Relaxed structures: C2/m Ni3Sn4(001) on Pm-3m BaZrO3(100)

3 cells of Ni3Sn4(001) on 4 of BaZrO3(100), with [130] along [010]; the film is strained by −2.1% and −2.2% in the plane and +2.2% along its normal. The learned potential PET-MAD placed the film on the substrate, for up to three pairs of terminations. DFT then relaxed up to 6 Å on each side of the interface, with the rest of the substrate held and the rest of the film rigid, and the same atoms of each slab alone.

The interface (20 Ba, 27 Ni, 60 O, 36 Sn and 20 Zr atoms), relaxed in r2SCAN+rVV10:
163
Lattice="8.3894 0 0 0 8.3894 0 0 0 48" pbc="T T F"
O 2.089 2.092 6.69
O 6.283 2.092 6.69
O 2.089 6.287 6.69
O 6.283 6.287 6.69
Ba 0.007 0.002 6.84
Ba 4.201 0.002 6.84
Ba 0.007 4.197 6.84
Ba 4.201 4.197 6.84
Zr 2.098 2.097 8.731
Zr 6.293 2.097 8.731
Zr 2.098 6.291 8.731
Zr 6.293 6.291 8.731
O 4.193 2.091 8.757
O 8.388 2.091 8.757
O 2.095 4.192 8.757
O 6.29 4.192 8.757
O 4.193 6.285 8.757
O 8.388 6.285 8.757
O 2.095 8.387 8.757
O 6.29 8.387 8.757
Ba 0 -0.001 10.905
Ba 4.195 -0.001 10.905
O 2.097 2.096 10.882
O 6.292 2.096 10.882
Ba 0 4.194 10.905
Ba 4.195 4.194 10.905
O 2.097 6.29 10.882
O 6.292 6.29 10.882
O 2.097 0 12.972
O 6.292 0 12.972
O 0 2.097 12.972
Zr 2.097 2.097 12.972
O 4.195 2.097 12.972
Zr 6.292 2.097 12.972
O 2.097 4.195 12.972
O 6.292 4.195 12.972
O 0 6.292 12.972
Zr 2.097 6.292 12.972
O 4.195 6.292 12.972
Zr 6.292 6.292 12.972
Ba 0 0 15.069
Ba 4.195 0 15.069
O 2.097 2.097 15.069
O 6.292 2.097 15.069
Ba 0 4.195 15.069
Ba 4.195 4.195 15.069
O 2.097 6.292 15.069
O 6.292 6.292 15.069
O 2.097 0 17.166
O 6.292 0 17.166
O 0 2.097 17.166
Zr 2.097 2.097 17.166
O 4.195 2.097 17.166
Zr 6.292 2.097 17.166
O 2.097 4.195 17.166
O 6.292 4.195 17.166
O 0 6.292 17.166
Zr 2.097 6.292 17.166
O 4.195 6.292 17.166
Zr 6.292 6.292 17.166
Ba 0 0 19.264
Ba 4.195 0 19.264
O 2.097 2.097 19.264
O 6.292 2.097 19.264
Ba 0 4.195 19.264
Ba 4.195 4.195 19.264
O 2.097 6.292 19.264
O 6.292 6.292 19.264
O 2.097 0.001 21.276
O 6.287 0.002 21.302
O 4.194 2.11 21.277
O 4.192 6.285 21.302
Zr 6.283 6.301 21.335
Zr 2.109 2.086 21.358
Zr 6.277 2.087 21.351
O 8.388 2.093 21.422
O 2.091 4.196 21.422
O 6.297 4.192 21.375
O 0.003 6.297 21.375
Zr 2.108 6.307 21.351
Ba 8.351 4.233 23.412
O 6.183 6.401 23.426
O 2.298 1.897 23.471
O 6.089 1.972 23.474
Ba 4.211 4.192 23.477
O 2.222 6.496 23.474
Ba 0.003 8.373 23.478
Ba 4.207 8.377 23.497
O 8.384 2.127 25.105
O 2.069 4.2 25.105
O 6.325 4.186 25.258
O 0.01 6.259 25.258
Zr 6.352 2.147 25.487
Zr 1.998 2.197 25.476
Zr 2.048 6.233 25.487
Zr 6.309 6.275 25.463
O 6.392 0.007 25.651
O 4.188 6.193 25.651
O 4.199 2.244 25.811
O 1.951 8.386 25.811
Ni 6.85 0.071 27.654
Ni 4.125 5.736 27.654
Sn 1.094 0.258 27.872
Sn 3.938 3.102 27.871
Ni 1.426 2.769 28.094
Sn 6.75 5.836 28.268
Sn 7.307 2.541 28.525
Sn 1.655 5.278 28.525
Sn 4.441 8.145 28.492
Ni 2.86 1.337 29.484
Ni 5.601 4.069 29.545
Ni 0.128 6.985 29.545
Sn 6.799 0.192 30.386
Sn 4.003 5.787 30.386
Sn 1.243 2.953 30.59
Sn 4.532 2.414 31.108
Sn 7.331 5.254 31.133
Sn 1.782 8.053 31.108
Ni 7.132 2.645 31.214
Ni 1.55 5.453 31.214
Ni 4.353 8.232 31.228
Ni 5.996 0.991 32.901
Ni 0.403 3.787 32.901
Ni 3.2 6.583 32.901
Sn 0.208 1.189 33.019
Sn 3.005 3.985 33.019
Sn 5.801 6.782 33.019
Sn 3.527 0.67 33.664
Sn 6.323 3.467 33.664
Sn 0.73 6.263 33.664
Ni 1.91 2.297 34.625
Ni 4.707 5.094 34.625
Ni 7.503 7.89 34.625
Sn 5.889 1.131 35.586
Sn 0.296 3.927 35.586
Sn 3.092 6.724 35.586
Sn 0.82 0.609 36.227
Sn 3.617 3.406 36.227
Sn 6.413 6.202 36.227
Ni 3.42 0.808 36.35
Ni 6.217 3.605 36.35
Ni 0.624 6.401 36.35
Ni 5.074 1.95 38.015
Ni 7.87 4.747 38.015
Ni 2.277 7.543 38.015
Sn 7.656 2.163 38.17
Sn 2.063 4.959 38.17
Sn 4.86 7.755 38.17
Sn 2.594 1.633 38.722
Sn 5.391 4.429 38.722
Sn 8.187 7.226 38.722
Ni 6.542 0.479 39.732
Ni 0.949 3.275 39.732
Ni 3.746 6.072 39.732
Sn 4.951 2.07 40.829
Sn 7.747 4.866 40.829
Sn 2.154 7.663 40.829
Ni 2.436 1.786 41.197
Ni 5.232 4.582 41.197
Ni 8.029 7.379 41.197
Sn 8.283 1.535 41.33
Sn 2.69 4.331 41.33
Sn 5.487 7.128 41.33

The strained slab of C2/m Ni3Sn4(001) alone (27 Ni and 36 Sn atoms), relaxed in r2SCAN+rVV10:
63
Lattice="8.3894 0 0 0 8.3894 0 0 0 26.88" pbc="T T F"
Sn 1.138 0.264 6.757
Sn 3.934 3.061 6.757
Sn 6.731 5.857 6.758
Ni 6.99 0.004 6.88
Ni 1.397 2.801 6.88
Ni 4.194 5.597 6.88
Sn 7.282 2.51 7.281
Sn 1.689 5.306 7.281
Sn 4.485 8.103 7.281
Ni 2.877 1.322 8.34
Ni 5.673 4.118 8.341
Ni 0.081 6.915 8.341
Sn 6.823 0.172 9.348
Sn 1.23 2.968 9.348
Sn 4.027 5.764 9.348
Sn 4.546 2.449 9.896
Sn 7.342 5.246 9.896
Sn 1.75 8.042 9.896
Ni 7.128 2.663 10.049
Ni 1.535 5.46 10.049
Ni 4.331 8.256 10.049
Ni 5.993 0.997 11.718
Ni 0.401 3.793 11.718
Ni 3.197 6.59 11.718
Sn 0.206 1.195 11.836
Sn 3.002 3.992 11.836
Sn 5.799 6.788 11.836
Sn 3.524 0.677 12.481
Sn 6.321 3.473 12.481
Sn 0.728 6.27 12.481
Ni 1.908 2.304 13.442
Ni 4.704 5.1 13.442
Ni 7.501 7.897 13.442
Sn 5.886 1.137 14.403
Sn 0.293 3.934 14.403
Sn 3.09 6.731 14.403
Sn 0.818 0.616 15.044
Sn 3.614 3.412 15.044
Sn 6.411 6.209 15.044
Ni 3.418 0.815 15.167
Ni 6.214 3.611 15.167
Ni 0.621 6.408 15.167
Ni 5.071 1.957 16.832
Ni 7.868 4.753 16.832
Ni 2.275 7.55 16.832
Sn 7.654 2.169 16.987
Sn 2.061 4.966 16.987
Sn 4.857 7.762 16.987
Sn 2.592 1.639 17.539
Sn 5.388 4.436 17.539
Sn 8.185 7.232 17.539
Ni 6.54 0.485 18.549
Ni 0.947 3.282 18.549
Ni 3.743 6.078 18.549
Sn 4.948 2.076 19.646
Sn 7.745 4.873 19.646
Sn 2.152 7.669 19.646
Ni 2.433 1.793 20.014
Ni 5.23 4.589 20.014
Ni 8.026 7.386 20.014
Sn 8.281 1.541 20.146
Sn 2.688 4.338 20.146
Sn 5.484 7.134 20.146

The interface (20 Ba, 27 Ni, 60 O, 36 Sn and 20 Zr atoms), relaxed in r2SCAN+rVV10:
163
Lattice="8.3894 0 0 0 8.3894 0 0 0 48" pbc="T T F"
O 0.002 2.095 6.59
Zr 2.095 2.093 6.618
O 4.197 2.095 6.59
Zr 6.29 2.093 6.618
O 2.101 4.192 6.592
O 6.295 4.192 6.592
O 0.002 6.289 6.59
Zr 2.095 6.288 6.618
O 4.197 6.289 6.59
Zr 6.29 6.288 6.618
O 2.101 8.387 6.592
O 6.295 8.387 6.592
Ba 4.193 4.192 8.525
Ba 8.387 4.192 8.525
Ba 4.193 8.387 8.525
Ba 8.387 8.387 8.525
O 2.1 2.096 8.601
O 6.294 2.096 8.601
O 2.1 6.29 8.601
O 6.294 6.29 8.601
O 0.001 2.095 10.712
Zr 2.095 2.096 10.721
O 4.196 2.095 10.712
Zr 6.29 2.096 10.721
O 2.1 4.194 10.713
O 6.295 4.194 10.713
O 0.001 6.289 10.712
Zr 2.095 6.291 10.721
O 4.196 6.289 10.712
Zr 6.29 6.291 10.721
O 2.1 8.388 10.713
O 6.295 8.388 10.713
Ba 0 0 12.796
Ba 4.195 0 12.796
O 2.097 2.097 12.796
O 6.292 2.097 12.796
Ba 0 4.195 12.796
Ba 4.195 4.195 12.796
O 2.097 6.292 12.796
O 6.292 6.292 12.796
O 2.097 0 14.893
O 6.292 0 14.893
O 0 2.097 14.893
Zr 2.097 2.097 14.893
O 4.195 2.097 14.893
Zr 6.292 2.097 14.893
O 2.097 4.195 14.893
O 6.292 4.195 14.893
O 0 6.292 14.893
Zr 2.097 6.292 14.893
O 4.195 6.292 14.893
Zr 6.292 6.292 14.893
Ba 0 0 16.991
Ba 4.195 0 16.991
O 2.097 2.097 16.991
O 6.292 2.097 16.991
Ba 0 4.195 16.991
Ba 4.195 4.195 16.991
O 2.097 6.292 16.991
O 6.292 6.292 16.991
O 2.097 0 19.088
O 6.292 0 19.088
O 0 2.097 19.088
Zr 2.097 2.097 19.088
O 4.195 2.097 19.088
Zr 6.292 2.097 19.088
O 2.097 4.195 19.088
O 6.292 4.195 19.088
O 0 6.292 19.088
Zr 2.097 6.292 19.088
O 4.195 6.292 19.088
Zr 6.292 6.292 19.088
O 2.099 2.097 21.15
O 6.284 2.115 21.148
Ba 4.206 0.004 21.155
Ba 8.381 0.005 21.159
Ba 4.201 4.193 21.164
Ba 8.386 4.186 21.163
O 2.148 6.297 21.226
O 6.249 6.272 21.214
O -0.001 2.093 23.178
O 4.196 2.105 23.212
O 0.012 6.293 23.237
O 6.267 8.373 23.221
Zr 2.108 2.091 23.279
Zr 6.288 2.107 23.275
O 2.102 4.214 23.28
O 6.303 4.207 23.309
Zr 2.088 6.288 23.323
O 2.133 8.367 23.293
Zr 6.314 6.283 23.353
O 4.192 6.261 23.489
Ba 4.266 0.001 25.2
Ba 8.354 0.131 25.167
Ba 0.041 4.125 25.23
O 6.28 2.036 25.277
O 2.069 2.134 25.271
Ba 4.166 4.059 25.289
O 6.501 6.39 25.465
O 1.877 6.286 25.566
Ni 6.816 6.398 27.438
Sn 1.232 6.565 27.696
Ni 1.312 0.737 28.13
Sn 6.643 3.795 28.142
Sn 3.844 1.129 28.276
Ni 4.162 3.588 28.295
Sn 7.192 0.47 28.528
Sn 1.665 3.261 28.587
Sn 4.434 6.072 28.565
Ni 0.075 4.977 29.423
Ni 2.776 7.639 29.565
Ni 5.65 2.084 29.747
Sn 6.789 6.537 30.418
Sn 1.163 0.915 30.614
Sn 3.988 3.736 30.711
Sn 4.485 0.379 31.204
Sn 7.342 3.267 31.163
Sn 1.691 6.001 31.153
Ni 7.089 0.597 31.281
Ni 1.486 3.422 31.325
Ni 4.321 6.23 31.288
Ni 0.357 1.761 32.984
Ni 3.154 4.558 32.984
Ni 5.95 7.354 32.984
Sn 2.959 1.96 33.102
Sn 5.755 4.756 33.102
Sn 0.162 7.553 33.102
Sn 6.277 1.441 33.747
Sn 0.684 4.238 33.747
Sn 3.481 7.034 33.747
Ni 1.864 0.272 34.708
Ni 4.661 3.068 34.708
Ni 7.457 5.865 34.708
Sn 0.25 1.902 35.669
Sn 3.046 4.698 35.669
Sn 5.843 7.495 35.669
Sn 3.571 1.38 36.31
Sn 6.367 4.176 36.31
Sn 0.774 6.973 36.31
Ni 6.171 1.579 36.433
Ni 0.578 4.376 36.433
Ni 3.374 7.172 36.433
Ni 7.824 2.721 38.098
Ni 2.231 5.517 38.098
Ni 5.028 8.314 38.098
Sn 7.61 0.137 38.253
Sn 2.017 2.933 38.253
Sn 4.814 5.73 38.253
Sn 5.345 2.404 38.805
Sn 8.141 5.2 38.805
Sn 2.549 7.997 38.805
Ni 0.903 1.25 39.815
Ni 3.7 4.046 39.815
Ni 6.496 6.843 39.815
Sn 4.905 0.044 40.912
Sn 7.702 2.841 40.912
Sn 2.108 5.637 40.912
Ni 5.186 2.557 41.28
Ni 7.983 5.353 41.28
Ni 2.39 8.15 41.28
Sn 2.645 2.306 41.413
Sn 5.441 5.102 41.413
Sn 8.237 7.899 41.413
